Relaxed structures from a DFT study of an adlayer of (CH3)3CN on Si-terminated tetragonal WSi2(112)

They can include metastable forms and reference structures, such as a clean host or a free molecule. Learned potentials proposed many of the starting structures, and made any amorphous part.

A slab (C12H27N3Si80W32), relaxed in rev-vdW-DF2 with the first 64 atoms held:
154
Lattice="12.8777 0 0 -0.055 12.8776 0 0 0 27.5" pbc="T T F"
Si 3.079 3.092 6
Si 9.518 3.092 6
Si 6.285 6.311 6
Si 12.723 6.311 6
Si 3.051 9.531 6
Si 9.49 9.531 6
Si 6.257 12.75 6
Si 12.696 12.75 6
Si 5.51 2.3 6.67
Si 11.949 2.3 6.67
Si 2.277 5.519 6.67
Si 8.715 5.519 6.67
Si 5.482 8.739 6.67
Si 11.921 8.739 6.67
Si 2.249 11.958 6.67
Si 8.688 11.958 6.67
W 1.479 1.485 7.322
W 7.918 1.485 7.322
W 4.685 4.705 7.322
W 11.123 4.705 7.322
W 1.451 7.924 7.322
W 7.89 7.924 7.322
W 4.657 11.144 7.322
W 11.096 11.144 7.322
Si 3.887 0.671 7.973
Si 10.326 0.671 7.973
Si 0.654 3.89 7.973
Si 7.093 3.89 7.973
Si 3.86 7.109 7.973
Si 10.299 7.109 7.973
Si 0.626 10.329 7.973
Si 7.065 10.329 7.973
Si 3.085 3.098 8.643
Si 9.524 3.098 8.643
Si 6.29 6.317 8.643
Si 12.729 6.317 8.643
Si 3.057 9.537 8.643
Si 9.496 9.537 8.643
Si 6.263 12.756 8.643
Si 12.702 12.756 8.643
W 5.493 2.283 9.294
W 11.932 2.283 9.294
W 2.26 5.503 9.294
W 8.699 5.503 9.294
W 5.465 8.722 9.294
W 11.904 8.722 9.294
W 2.232 11.941 9.294
W 8.671 11.941 9.294
Si 1.462 1.469 9.946
Si 7.901 1.469 9.946
Si 4.668 4.688 9.946
Si 11.107 4.688 9.946
Si 1.435 7.907 9.946
Si 7.874 7.907 9.946
Si 4.64 11.127 9.946
Si 11.079 11.127 9.946
Si 3.893 0.676 10.616
Si 10.332 0.676 10.616
Si 0.66 3.896 10.616
Si 7.099 3.896 10.616
Si 3.866 7.115 10.616
Si 10.304 7.115 10.616
Si 0.632 10.335 10.616
Si 7.071 10.335 10.616
W 3.069 3.087 11.266
W 9.527 3.089 11.301
W 6.29 6.312 11.268
W 12.721 6.321 11.301
W 3.041 9.539 11.31
W 9.504 9.529 11.294
W 6.261 12.749 11.275
W 12.689 12.746 11.305
Si 5.515 2.29 11.899
Si 11.924 2.302 11.905
Si 2.272 5.516 11.894
Si 8.711 5.516 11.899
Si 5.483 8.726 11.904
Si 11.902 8.752 11.896
Si 2.248 11.948 11.894
Si 8.695 11.955 11.898
Si 1.487 1.504 12.606
Si 4.656 4.671 12.737
Si 11.113 4.735 12.732
Si 1.463 7.908 12.708
Si 7.872 7.906 12.706
Si 4.68 11.156 12.725
Si 11.094 11.155 12.734
Si 7.894 1.462 12.755
W 3.914 0.718 13.178
W 10.352 0.688 13.206
W 0.685 3.922 13.19
W 7.102 3.909 13.163
W 3.892 7.116 13.176
W 10.304 7.134 13.188
W 7.088 10.341 13.153
W 0.636 10.367 13.219
Si 3.049 3.072 13.886
Si 9.45 3.28 13.872
Si 6.273 6.293 13.873
Si 12.709 6.288 13.93
Si 3.267 9.456 13.865
Si 9.414 9.712 13.871
Si 12.688 12.747 13.933
Si 6.228 12.762 13.892
Si 12.194 2.216 14.394
Si 2.39 5.502 14.425
Si 12.116 8.603 14.377
Si 2.183 12.21 14.355
Si 5.44 2.483 14.455
Si 8.667 5.589 14.453
Si 5.663 8.665 14.477
Si 8.565 12.071 14.456
N 10.428 2.195 14.939
N 2.212 10.463 14.931
N 10.362 8.612 14.952
H 8.246 1.063 16.239
H 8.133 7.469 16.154
C 10.161 2.096 16.441
H 8.104 2.837 16.369
H 2.648 8.125 16.378
H 0.91 8.504 16.373
C 10.049 8.481 16.442
H 8.002 9.238 16.351
C 2.195 10.26 16.443
H 10.488 6.35 16.496
H 0.178 11.089 16.549
H 10.551 12.841 16.517
H 4.362 9.966 16.604
C 8.666 1.959 16.722
H 10.137 4.259 16.686
C 8.548 8.341 16.681
H 10.065 10.647 16.692
H 3.847 11.671 16.707
C 1.886 8.806 16.785
H 12.006 1.008 16.891
H 11.756 3.532 16.89
H 11.881 7.378 16.921
C 10.915 0.895 17.014
C 10.788 7.271 17.014
H 11.63 9.856 17.038
C 3.58 10.639 16.989
H 1.46 12.252 16.964
C 10.681 3.389 17.085
C 10.541 9.756 17.132
C 1.149 11.197 17.052
H 8.506 1.867 17.808
H 8.363 8.206 17.758
H 1.855 8.676 17.878
H 10.704 0.809 18.09
H 10.549 7.168 18.084
H 3.577 10.568 18.087
H 1.024 10.975 18.123
H 10.524 3.355 18.174
H 10.29 9.725 18.204

A slab (C12H27N3Si80W32), relaxed in rev-vdW-DF2 with the first 64 atoms held:
154
Lattice="12.8777 0 0 -0.055 12.8776 0 0 0 27.5" pbc="T T F"
Si 3.079 3.092 6
Si 9.518 3.092 6
Si 6.285 6.311 6
Si 12.723 6.311 6
Si 3.051 9.531 6
Si 9.49 9.531 6
Si 6.257 12.75 6
Si 12.696 12.75 6
Si 5.51 2.3 6.67
Si 11.949 2.3 6.67
Si 2.277 5.519 6.67
Si 8.715 5.519 6.67
Si 5.482 8.739 6.67
Si 11.921 8.739 6.67
Si 2.249 11.958 6.67
Si 8.688 11.958 6.67
W 1.479 1.485 7.322
W 7.918 1.485 7.322
W 4.685 4.705 7.322
W 11.123 4.705 7.322
W 1.451 7.924 7.322
W 7.89 7.924 7.322
W 4.657 11.144 7.322
W 11.096 11.144 7.322
Si 3.887 0.671 7.973
Si 10.326 0.671 7.973
Si 0.654 3.89 7.973
Si 7.093 3.89 7.973
Si 3.86 7.109 7.973
Si 10.299 7.109 7.973
Si 0.626 10.329 7.973
Si 7.065 10.329 7.973
Si 3.085 3.098 8.643
Si 9.524 3.098 8.643
Si 6.29 6.317 8.643
Si 12.729 6.317 8.643
Si 3.057 9.537 8.643
Si 9.496 9.537 8.643
Si 6.263 12.756 8.643
Si 12.702 12.756 8.643
W 5.493 2.283 9.294
W 11.932 2.283 9.294
W 2.26 5.503 9.294
W 8.699 5.503 9.294
W 5.465 8.722 9.294
W 11.904 8.722 9.294
W 2.232 11.941 9.294
W 8.671 11.941 9.294
Si 1.462 1.469 9.946
Si 7.901 1.469 9.946
Si 4.668 4.688 9.946
Si 11.107 4.688 9.946
Si 1.435 7.907 9.946
Si 7.874 7.907 9.946
Si 4.64 11.127 9.946
Si 11.079 11.127 9.946
Si 3.893 0.676 10.616
Si 10.332 0.676 10.616
Si 0.66 3.896 10.616
Si 7.099 3.896 10.616
Si 3.866 7.115 10.616
Si 10.304 7.115 10.616
Si 0.632 10.335 10.616
Si 7.071 10.335 10.616
W 3.077 3.092 11.286
W 9.514 3.097 11.262
W 6.28 6.314 11.319
W 12.724 6.31 11.283
W 3.05 9.53 11.278
W 9.502 9.525 11.322
W 12.697 12.749 11.258
W 6.251 12.754 11.321
Si 5.504 2.284 11.908
Si 11.944 2.301 11.889
Si 2.269 5.509 11.853
Si 8.724 5.518 11.904
Si 5.484 8.724 11.917
Si 11.906 8.735 11.89
Si 2.245 11.969 11.867
Si 8.695 11.963 11.922
Si 1.48 7.909 12.641
Si 1.458 1.465 12.737
Si 7.935 1.484 12.743
Si 4.665 4.717 12.675
Si 11.101 4.687 12.719
Si 4.633 11.163 12.686
Si 11.113 11.171 12.722
Si 7.895 7.902 12.799
W 10.381 0.725 13.147
W 3.879 0.698 13.206
W 0.675 3.916 13.179
W 7.113 3.9 13.184
W 3.854 7.134 13.192
W 10.354 7.108 13.201
W 7.072 10.326 13.175
W 0.671 10.361 13.173
Si 3.063 3.071 13.903
Si 9.522 3.075 13.877
Si 6.421 6.235 13.94
Si 12.69 6.294 13.905
Si 3.03 9.518 13.888
Si 9.437 9.755 13.909
Si 6.459 12.669 13.923
Si 12.676 12.765 13.874
Si 2.208 5.58 14.311
Si 12.215 8.639 14.346
Si 5.394 2.551 14.407
Si 5.342 8.985 14.445
Si 2.168 12.049 14.373
Si 11.997 2.324 14.453
Si 8.85 5.429 14.46
Si 8.776 12.095 14.511
N 5.377 0.781 14.94
N 10.481 8.665 14.924
N 5.265 7.201 14.986
H 3.914 4.968 16.029
H 2.766 7.377 16.245
H 8.417 7.702 16.217
H 4.156 11.498 16.176
C 5.244 0.521 16.44
H 5.653 4.838 16.4
C 4.901 6.88 16.443
C 10.331 8.633 16.441
H 5.921 11.341 16.394
H 3.102 0.959 16.517
H 8.318 9.46 16.502
C 4.726 5.378 16.647
H 10.684 6.482 16.596
H 10.442 10.815 16.578
H 7.417 0.523 16.717
C 5.029 11.904 16.711
H 12.153 7.475 16.816
C 8.857 8.539 16.776
H 3.785 8.727 16.809
H 12.009 9.996 16.811
H 6.654 2.118 16.944
H 4.144 2.366 16.864
C 3.636 7.635 16.866
C 4.037 1.277 17.001
C 11.069 7.423 17.017
C 10.929 9.927 17.013
C 6.526 1.036 17.113
H 6.945 6.741 17.163
H 6.271 8.401 17.195
C 6.043 7.337 17.35
H 4.48 5.18 17.702
H 4.881 11.737 17.789
H 3.406 7.381 17.911
H 8.716 8.361 17.852
H 3.958 1.081 18.081
H 10.935 7.403 18.109
H 10.779 9.952 18.104
H 6.478 0.859 18.198
H 5.755 7.195 18.402

A slab (C12H27N3Si80W32), relaxed in rev-vdW-DF2 with the first 64 atoms held:
154
Lattice="12.8777 0 0 -0.055 12.8776 0 0 0 27.5" pbc="T T F"
Si 3.079 3.092 6
Si 9.518 3.092 6
Si 6.285 6.311 6
Si 12.723 6.311 6
Si 3.051 9.531 6
Si 9.49 9.531 6
Si 6.257 12.75 6
Si 12.696 12.75 6
Si 5.51 2.3 6.67
Si 11.949 2.3 6.67
Si 2.277 5.519 6.67
Si 8.715 5.519 6.67
Si 5.482 8.739 6.67
Si 11.921 8.739 6.67
Si 2.249 11.958 6.67
Si 8.688 11.958 6.67
W 1.479 1.485 7.322
W 7.918 1.485 7.322
W 4.685 4.705 7.322
W 11.123 4.705 7.322
W 1.451 7.924 7.322
W 7.89 7.924 7.322
W 4.657 11.144 7.322
W 11.096 11.144 7.322
Si 3.887 0.671 7.973
Si 10.326 0.671 7.973
Si 0.654 3.89 7.973
Si 7.093 3.89 7.973
Si 3.86 7.109 7.973
Si 10.299 7.109 7.973
Si 0.626 10.329 7.973
Si 7.065 10.329 7.973
Si 3.085 3.098 8.643
Si 9.524 3.098 8.643
Si 6.29 6.317 8.643
Si 12.729 6.317 8.643
Si 3.057 9.537 8.643
Si 9.496 9.537 8.643
Si 6.263 12.756 8.643
Si 12.702 12.756 8.643
W 5.493 2.283 9.294
W 11.932 2.283 9.294
W 2.26 5.503 9.294
W 8.699 5.503 9.294
W 5.465 8.722 9.294
W 11.904 8.722 9.294
W 2.232 11.941 9.294
W 8.671 11.941 9.294
Si 1.462 1.469 9.946
Si 7.901 1.469 9.946
Si 4.668 4.688 9.946
Si 11.107 4.688 9.946
Si 1.435 7.907 9.946
Si 7.874 7.907 9.946
Si 4.64 11.127 9.946
Si 11.079 11.127 9.946
Si 3.893 0.676 10.616
Si 10.332 0.676 10.616
Si 0.66 3.896 10.616
Si 7.099 3.896 10.616
Si 3.866 7.115 10.616
Si 10.304 7.115 10.616
Si 0.632 10.335 10.616
Si 7.071 10.335 10.616
W 3.08 3.094 11.295
W 9.516 3.094 11.261
W 6.28 6.316 11.312
W 12.721 6.311 11.29
W 3.048 9.529 11.29
W 9.499 9.522 11.322
W 12.698 12.748 11.258
W 6.25 12.754 11.32
Si 2.268 5.511 11.832
Si 5.507 2.281 11.912
Si 11.945 2.298 11.889
Si 8.725 5.518 11.885
Si 5.484 8.727 11.905
Si 11.905 8.735 11.9
Si 2.242 11.969 11.873
Si 8.696 11.963 11.925
Si 1.474 7.914 12.645
Si 1.46 1.464 12.736
Si 7.936 1.481 12.739
Si 4.67 4.716 12.672
Si 11.105 4.681 12.715
Si 4.629 11.167 12.693
Si 11.109 11.167 12.728
Si 7.902 7.91 12.776
W 10.385 0.72 13.145
W 3.878 0.704 13.21
W 0.672 3.914 13.177
W 7.12 3.9 13.18
W 3.86 7.136 13.199
W 10.348 7.107 13.203
W 7.069 10.33 13.169
W 0.661 10.357 13.18
Si 9.533 3.049 13.877
Si 3.061 3.072 13.926
Si 6.426 6.231 13.905
Si 12.685 6.296 13.917
Si 3.025 9.517 13.915
Si 9.429 9.765 13.912
Si 6.468 12.677 13.927
Si 12.684 12.756 13.874
Si 2.22 5.58 14.255
Si 5.396 2.559 14.416
Si 8.904 5.373 14.409
Si 12.201 8.642 14.38
Si 5.355 8.968 14.406
Si 2.192 12.027 14.382
Si 12.037 2.284 14.454
Si 8.783 12.099 14.532
N 5.382 0.787 14.945
N 10.442 8.639 14.925
N 5.329 7.202 14.997
H 8.266 7.708 16.106
H 4.179 11.496 16.183
C 5.253 0.527 16.445
H 5.962 4.894 16.438
H 3.541 5.401 16.404
C 10.226 8.558 16.432
H 5.948 11.355 16.391
H 3.108 0.949 16.525
C 5.122 6.906 16.501
H 2.941 7.093 16.489
H 8.244 9.452 16.481
H 10.529 6.396 16.56
H 10.374 10.733 16.636
H 7.427 0.546 16.721
C 8.732 8.494 16.719
C 5.053 11.908 16.714
H 7.164 6.15 16.811
C 3.72 6.398 16.836
H 12.01 7.354 16.828
H 4.141 2.361 16.876
H 11.912 9.873 16.91
C 4.041 1.271 17.01
H 6.651 2.134 16.95
C 6.122 5.846 16.97
C 10.922 7.322 17.005
H 4.523 8.938 17.033
C 6.532 1.051 17.118
H 6.289 8.678 17.067
C 10.823 9.823 17.067
C 5.319 8.215 17.28
H 8.559 8.267 17.782
H 4.912 11.739 17.793
H 3.633 6.302 17.93
H 5.981 5.664 18.047
H 3.964 1.071 18.089
H 10.76 7.287 18.093
H 6.485 0.871 18.203
H 10.63 9.823 18.151
H 5.262 8.016 18.361

A slab (C16H36N4Si80W32), relaxed in rev-vdW-DF2 with the first 64 atoms held:
168
Lattice="12.8777 0 0 -0.055 12.8776 0 0 0 27.5" pbc="T T F"
Si 3.079 3.092 6
Si 9.518 3.092 6
Si 6.285 6.311 6
Si 12.723 6.311 6
Si 3.051 9.531 6
Si 9.49 9.531 6
Si 6.257 12.75 6
Si 12.696 12.75 6
Si 5.51 2.3 6.67
Si 11.949 2.3 6.67
Si 2.277 5.519 6.67
Si 8.715 5.519 6.67
Si 5.482 8.739 6.67
Si 11.921 8.739 6.67
Si 2.249 11.958 6.67
Si 8.688 11.958 6.67
W 1.479 1.485 7.322
W 7.918 1.485 7.322
W 4.685 4.705 7.322
W 11.123 4.705 7.322
W 1.451 7.924 7.322
W 7.89 7.924 7.322
W 4.657 11.144 7.322
W 11.096 11.144 7.322
Si 3.887 0.671 7.973
Si 10.326 0.671 7.973
Si 0.654 3.89 7.973
Si 7.093 3.89 7.973
Si 3.86 7.109 7.973
Si 10.299 7.109 7.973
Si 0.626 10.329 7.973
Si 7.065 10.329 7.973
Si 3.085 3.098 8.643
Si 9.524 3.098 8.643
Si 6.29 6.317 8.643
Si 12.729 6.317 8.643
Si 3.057 9.537 8.643
Si 9.496 9.537 8.643
Si 6.263 12.756 8.643
Si 12.702 12.756 8.643
W 5.493 2.283 9.294
W 11.932 2.283 9.294
W 2.26 5.503 9.294
W 8.699 5.503 9.294
W 5.465 8.722 9.294
W 11.904 8.722 9.294
W 2.232 11.941 9.294
W 8.671 11.941 9.294
Si 1.462 1.469 9.946
Si 7.901 1.469 9.946
Si 4.668 4.688 9.946
Si 11.107 4.688 9.946
Si 1.435 7.907 9.946
Si 7.874 7.907 9.946
Si 4.64 11.127 9.946
Si 11.079 11.127 9.946
Si 3.893 0.676 10.616
Si 10.332 0.676 10.616
Si 0.66 3.896 10.616
Si 7.099 3.896 10.616
Si 3.866 7.115 10.616
Si 10.304 7.115 10.616
Si 0.632 10.335 10.616
Si 7.071 10.335 10.616
W 3.081 3.093 11.291
W 9.52 3.092 11.292
W 6.281 6.313 11.305
W 12.72 6.313 11.305
W 3.053 9.531 11.291
W 9.492 9.531 11.291
W 6.254 12.752 11.305
W 12.693 12.752 11.305
Si 5.507 2.284 11.902
Si 11.946 2.284 11.902
Si 2.278 5.526 11.896
Si 8.717 5.526 11.896
Si 5.48 8.723 11.902
Si 11.919 8.723 11.902
Si 2.251 11.964 11.896
Si 8.69 11.964 11.896
Si 1.506 1.471 12.732
Si 7.944 1.471 12.733
Si 4.672 4.721 12.668
Si 11.111 4.721 12.669
Si 1.478 7.91 12.732
Si 7.917 7.91 12.732
Si 4.644 11.159 12.669
Si 11.083 11.16 12.668
W 3.913 0.695 13.2
W 10.351 0.695 13.2
W 0.678 3.898 13.173
W 7.116 3.898 13.173
W 3.885 7.134 13.2
W 10.324 7.134 13.2
W 0.65 10.337 13.173
W 7.089 10.337 13.173
Si 3.064 3.09 13.915
Si 9.502 3.09 13.916
Si 0.033 6.249 13.885
Si 6.472 6.249 13.885
Si 3.036 9.529 13.916
Si 9.475 9.529 13.915
Si 0.006 12.688 13.885
Si 6.445 12.688 13.885
Si 5.403 2.553 14.404
Si 11.842 2.553 14.404
Si 2.338 5.508 14.446
Si 8.778 5.508 14.446
Si 5.376 8.992 14.405
Si 11.814 8.992 14.404
Si 2.312 11.946 14.447
Si 8.75 11.947 14.447
N 5.408 0.788 14.946
N 11.846 0.789 14.946
N 5.38 7.227 14.946
N 11.818 7.228 14.946
H 4.21 5.084 16.252
H 10.647 5.085 16.255
H 4.186 11.522 16.254
H 10.626 11.521 16.25
C 5.315 0.532 16.448
C 11.754 0.531 16.448
H 5.984 4.901 16.374
H 12.422 4.903 16.374
C 5.287 6.969 16.448
C 11.725 6.971 16.448
H 5.961 11.342 16.376
H 12.401 11.342 16.376
H 3.195 1.027 16.531
H 9.633 1.025 16.532
H 3.167 7.469 16.53
H 9.605 7.47 16.529
H 1.043 0.466 16.684
H 7.482 0.467 16.685
C 5.118 5.478 16.734
C 11.557 5.48 16.735
H 1.014 6.9 16.688
H 7.454 6.898 16.687
C 5.094 11.918 16.735
C 11.533 11.917 16.734
H 0.347 2.098 16.877
H 6.785 2.099 16.877
H 4.27 2.398 16.916
H 10.709 2.396 16.917
H 0.321 8.535 16.874
H 6.761 8.533 16.876
H 4.246 8.836 16.918
H 10.684 8.838 16.916
C 4.133 1.309 17.029
C 10.572 1.308 17.03
C 4.106 7.748 17.029
C 10.543 7.75 17.028
C 0.184 1.028 17.082
C 6.622 1.029 17.083
C 0.155 7.466 17.083
C 6.595 7.463 17.083
H 5.026 5.321 17.82
H 11.467 5.324 17.822
H 5.002 11.762 17.822
H 11.439 11.76 17.82
H 4.042 1.09 18.104
H 10.482 1.088 18.104
H 4.014 7.527 18.104
H 10.452 7.53 18.103
H 0.151 0.882 18.173
H 6.59 0.883 18.173
H 0.12 7.324 18.174
H 6.56 7.319 18.174

A slab (C16H36N4Si80W32), relaxed in rev-vdW-DF2 with the first 64 atoms held:
168
Lattice="12.8777 0 0 -0.055 12.8776 0 0 0 27.5" pbc="T T F"
Si 3.079 3.092 6
Si 9.518 3.092 6
Si 6.285 6.311 6
Si 12.723 6.311 6
Si 3.051 9.531 6
Si 9.49 9.531 6
Si 6.257 12.75 6
Si 12.696 12.75 6
Si 5.51 2.3 6.67
Si 11.949 2.3 6.67
Si 2.277 5.519 6.67
Si 8.715 5.519 6.67
Si 5.482 8.739 6.67
Si 11.921 8.739 6.67
Si 2.249 11.958 6.67
Si 8.688 11.958 6.67
W 1.479 1.485 7.322
W 7.918 1.485 7.322
W 4.685 4.705 7.322
W 11.123 4.705 7.322
W 1.451 7.924 7.322
W 7.89 7.924 7.322
W 4.657 11.144 7.322
W 11.096 11.144 7.322
Si 3.887 0.671 7.973
Si 10.326 0.671 7.973
Si 0.654 3.89 7.973
Si 7.093 3.89 7.973
Si 3.86 7.109 7.973
Si 10.299 7.109 7.973
Si 0.626 10.329 7.973
Si 7.065 10.329 7.973
Si 3.085 3.098 8.643
Si 9.524 3.098 8.643
Si 6.29 6.317 8.643
Si 12.729 6.317 8.643
Si 3.057 9.537 8.643
Si 9.496 9.537 8.643
Si 6.263 12.756 8.643
Si 12.702 12.756 8.643
W 5.493 2.283 9.294
W 11.932 2.283 9.294
W 2.26 5.503 9.294
W 8.699 5.503 9.294
W 5.465 8.722 9.294
W 11.904 8.722 9.294
W 2.232 11.941 9.294
W 8.671 11.941 9.294
Si 1.462 1.469 9.946
Si 7.901 1.469 9.946
Si 4.668 4.688 9.946
Si 11.107 4.688 9.946
Si 1.435 7.907 9.946
Si 7.874 7.907 9.946
Si 4.64 11.127 9.946
Si 11.079 11.127 9.946
Si 3.893 0.676 10.616
Si 10.332 0.676 10.616
Si 0.66 3.896 10.616
Si 7.099 3.896 10.616
Si 3.866 7.115 10.616
Si 10.304 7.115 10.616
Si 0.632 10.335 10.616
Si 7.071 10.335 10.616
W 3.077 3.092 11.291
W 9.517 3.092 11.285
W 6.275 6.312 11.324
W 12.724 6.308 11.283
W 3.046 9.533 11.288
W 9.503 9.526 11.336
W 6.255 12.75 11.317
W 12.697 12.762 11.304
Si 8.72 5.521 11.846
Si 5.505 2.278 11.904
Si 11.95 2.289 11.886
Si 2.278 5.518 11.86
Si 5.475 8.722 11.915
Si 11.907 8.74 11.897
Si 2.244 11.971 11.893
Si 8.695 11.959 11.935
Si 11.113 4.72 12.626
Si 1.471 7.901 12.642
Si 1.509 1.489 12.724
Si 7.947 1.466 12.716
Si 4.661 4.719 12.683
Si 4.64 11.161 12.666
Si 7.897 7.906 12.781
Si 11.088 11.151 12.755
W 3.894 0.695 13.2
W 10.364 0.724 13.172
W 0.683 3.933 13.175
W 7.111 3.894 13.173
W 3.85 7.141 13.206
W 10.367 7.092 13.186
W 0.655 10.343 13.185
W 7.062 10.315 13.173
Si 3.074 3.091 13.913
Si 9.496 3.064 13.91
Si 6.425 6.239 13.932
Si 12.7 6.289 13.914
Si 3.017 9.505 13.911
Si -0.011 12.696 13.868
Si 6.477 12.669 13.917
Si 9.41 9.707 13.976
Si 8.786 5.492 14.296
Si 2.198 5.608 14.346
Si 5.398 2.547 14.402
Si 11.841 2.596 14.353
Si 12.175 8.621 14.373
Si 5.358 8.992 14.445
Si 2.377 11.878 14.441
Si 8.752 12.044 14.554
N 5.413 0.784 14.947
N 11.879 0.854 14.93
N 5.293 7.213 14.976
N 10.442 8.582 15.003
H 4.094 4.976 16.066
H 4.295 11.477 16.25
H 10.864 11.597 16.22
C 11.831 0.667 16.439
H 5.837 4.893 16.434
C 5.018 6.915 16.45
H 2.858 7.294 16.38
H 6.073 11.384 16.419
C 5.326 0.539 16.453
H 3.188 0.928 16.531
H 10.761 6.221 16.464
H 9.016 6.563 16.505
C 10.281 8.352 16.523
H 8.238 9.094 16.457
H 12.634 11.555 16.471
H 1.121 0.747 16.587
H 9.687 1.034 16.567
H 7.494 0.589 16.694
C 4.896 5.411 16.68
H 0.333 2.329 16.823
H 3.836 8.723 16.808
C 5.17 11.921 16.751
C 11.701 12.061 16.764
H 6.709 2.18 16.895
H 4.191 2.357 16.893
H 10.687 2.487 16.852
C 9.996 6.894 16.878
H 7.142 7.005 16.91
C 3.75 7.629 16.927
C 0.246 1.25 17.026
C 4.109 1.265 17.025
C 10.62 1.398 17.02
H 12.386 7.968 16.996
C 9.155 9.246 17.044
H 11.962 9.699 16.965
H 9.418 10.31 16.982
C 6.604 1.101 17.093
H 6.275 8.545 17.167
C 11.599 8.704 17.234
C 6.201 7.45 17.259
H 4.66 5.218 17.738
H 5.059 11.77 17.837
H 11.548 11.915 17.844
H 9.991 6.789 17.975
H 3.606 7.417 17.998
H 0.267 1.094 18.116
H 4.03 1.058 18.103
H 10.577 1.227 18.106
H 8.936 9.004 18.096
H 6.575 0.948 18.183
H 6.076 7.201 18.324
H 11.442 8.677 18.325

A slab (C20H45N5Si80W32), relaxed in rev-vdW-DF2 with the first 64 atoms held:
182
Lattice="12.8777 0 0 -0.055 12.8776 0 0 0 27.5" pbc="T T F"
Si 3.079 3.092 6
Si 9.518 3.092 6
Si 6.285 6.311 6
Si 12.723 6.311 6
Si 3.051 9.531 6
Si 9.49 9.531 6
Si 6.257 12.75 6
Si 12.696 12.75 6
Si 5.51 2.3 6.67
Si 11.949 2.3 6.67
Si 2.277 5.519 6.67
Si 8.715 5.519 6.67
Si 5.482 8.739 6.67
Si 11.921 8.739 6.67
Si 2.249 11.958 6.67
Si 8.688 11.958 6.67
W 1.479 1.485 7.322
W 7.918 1.485 7.322
W 4.685 4.705 7.322
W 11.123 4.705 7.322
W 1.451 7.924 7.322
W 7.89 7.924 7.322
W 4.657 11.144 7.322
W 11.096 11.144 7.322
Si 3.887 0.671 7.973
Si 10.326 0.671 7.973
Si 0.654 3.89 7.973
Si 7.093 3.89 7.973
Si 3.86 7.109 7.973
Si 10.299 7.109 7.973
Si 0.626 10.329 7.973
Si 7.065 10.329 7.973
Si 3.085 3.098 8.643
Si 9.524 3.098 8.643
Si 6.29 6.317 8.643
Si 12.729 6.317 8.643
Si 3.057 9.537 8.643
Si 9.496 9.537 8.643
Si 6.263 12.756 8.643
Si 12.702 12.756 8.643
W 5.493 2.283 9.294
W 11.932 2.283 9.294
W 2.26 5.503 9.294
W 8.699 5.503 9.294
W 5.465 8.722 9.294
W 11.904 8.722 9.294
W 2.232 11.941 9.294
W 8.671 11.941 9.294
Si 1.462 1.469 9.946
Si 7.901 1.469 9.946
Si 4.668 4.688 9.946
Si 11.107 4.688 9.946
Si 1.435 7.907 9.946
Si 7.874 7.907 9.946
Si 4.64 11.127 9.946
Si 11.079 11.127 9.946
Si 3.893 0.676 10.616
Si 10.332 0.676 10.616
Si 0.66 3.896 10.616
Si 7.099 3.896 10.616
Si 3.866 7.115 10.616
Si 10.304 7.115 10.616
Si 0.632 10.335 10.616
Si 7.071 10.335 10.616
W 3.073 3.083 11.307
W 9.526 3.081 11.322
W 6.277 6.318 11.317
W 12.746 6.309 11.297
W 3.035 9.528 11.302
W 9.498 9.547 11.279
W 6.243 12.743 11.275
W 12.694 12.743 11.296
Si 8.705 11.932 11.825
Si 5.479 2.268 11.924
Si 11.935 2.296 11.912
Si 2.262 5.528 11.888
Si 8.718 5.506 11.925
Si 5.473 8.737 11.898
Si 11.906 8.751 11.865
Si 2.246 11.954 11.901
Si 7.903 7.918 12.615
Si 11.077 11.157 12.631
Si 1.475 1.481 12.69
Si 7.894 1.463 12.735
Si 4.698 4.694 12.698
Si 1.483 7.926 12.7
Si 4.648 11.163 12.691
Si 11.108 4.714 12.751
W 10.324 7.182 13.111
W 10.354 0.659 13.207
W 0.655 3.901 13.217
W 7.097 3.883 13.157
W 3.873 7.146 13.196
W 0.626 10.346 13.21
W 7.129 10.337 13.19
W 3.898 0.684 13.334
Si 12.662 6.541 13.842
Si 3.052 3.088 13.931
Si 9.419 3.309 13.949
Si 6.529 6.238 13.895
Si 3.046 9.507 13.925
Si 6.234 12.774 13.868
Si 12.655 12.758 13.892
Si 9.263 9.227 14.212
Si 8.574 12.083 14.237
Si 2.509 5.405 14.353
Si 11.776 8.947 14.437
Si 5.391 9 14.369
Si 2.086 11.972 14.404
Si 12.134 2.188 14.45
Si 5.557 2.406 14.484
Si 8.844 5.591 14.543
N 0.773 5.465 14.916
N 5.433 7.243 14.936
N 10.355 2.155 14.996
N 3.17 12.838 15.317
N 10.434 9.324 15.575
H 11.3 4.857 15.942
H 8.197 0.65 16
H 11.479 6.584 16.249
H 7.87 2.365 16.307
H 10.741 12.735 16.265
H 5.78 4.892 16.371
H 4.054 5.314 16.385
C 0.451 5.461 16.399
C 5.391 7.038 16.447
C 9.985 1.851 16.457
H 0.919 7.596 16.481
H 3.425 7.997 16.517
H 5.163 11.459 16.499
H 5.722 0.295 16.559
C 8.504 1.516 16.605
H 0.551 3.289 16.592
C 11.825 5.592 16.563
H 12.01 11.264 16.61
H 9.184 11.535 16.64
H 7.537 6.648 16.686
H 7.091 8.375 16.692
C 3.512 12.866 16.744
H 3.975 2.133 16.777
C 5.04 5.593 16.79
C 10.869 0.713 16.942
H 2.081 4.12 16.936
H 11.928 1.025 16.981
H 9.678 3.941 17.037
C 1.128 6.673 17.047
C 6.776 7.372 17.018
H 4.768 9.051 17.016
C 10.442 9.771 16.992
C 4.967 12.433 16.977
C 0.988 4.19 17.05
H 2.214 6.531 17.094
C 4.382 8.018 17.055
H 8.295 10.083 17.125
H 2.724 10.859 17.101
H 2.289 1.689 17.165
H 12.599 9.727 17.247
C 3.341 1.399 17.302
C 11.777 10.458 17.315
C 9.224 10.65 17.288
H 1.526 12.17 17.32
C 10.242 3.055 17.363
H 11.309 3.292 17.404
C 2.58 11.885 17.478
H 11.534 5.452 17.614
H 9.467 7.908 17.603
H 8.289 1.273 17.658
H 11.234 7.914 17.827
H 5.016 5.46 17.883
C 10.327 8.526 17.895
H 10.569 0.402 17.954
H 0.758 4.194 18.128
H 0.76 6.802 18.078
H 6.74 7.358 18.119
H 4.205 7.77 18.113
H 5.174 12.346 18.056
H 11.77 10.865 18.338
H 9.242 10.992 18.335
H 3.586 1.442 18.376
H 9.916 2.797 18.383
H 2.779 11.888 18.561
H 10.203 8.835 18.945
